Relaxed surfaces of Cd2InBi5 (Cm)

Miller indices refer to the conventional cell with roughly a = 9.5 Å, b = 9.7 Å, c = 7.1 Å, beta = 130.9°. A slab's termination, or an adsorbate's site, needn't be the most stable one. Unless it was free, the lattice is the bulk crystal's, which may come from another functional.

A (001) slab with H added as an adsorbate (Bi10Cd4HIn2), relaxed in RPBE with the first 9 atoms held:
17
Lattice="6.888 0 0 -0.0277 6.888 0 0 0 24.6582" pbc="T T F"
Bi 4.735 4.754 6.178
Cd 6.4 6.426 7.921
In 1.921 1.929 8.298
Bi 5.404 2.613 8.323
Bi 2.592 5.415 8.323
Bi 6.786 4.453 10.631
Bi 4.425 6.803 10.631
Cd 3.448 3.461 10.763
Bi 0.987 0.991 11.395
Cd 2.757 2.763 13.429
In 5.353 5.369 13.574
Bi 5.95 2.038 13.873
Bi 2.019 5.953 13.869
Bi 3.293 1.055 15.958
Bi 1.049 3.295 15.961
Cd 0.177 0.169 16.207
H 6.259 6.277 17.541
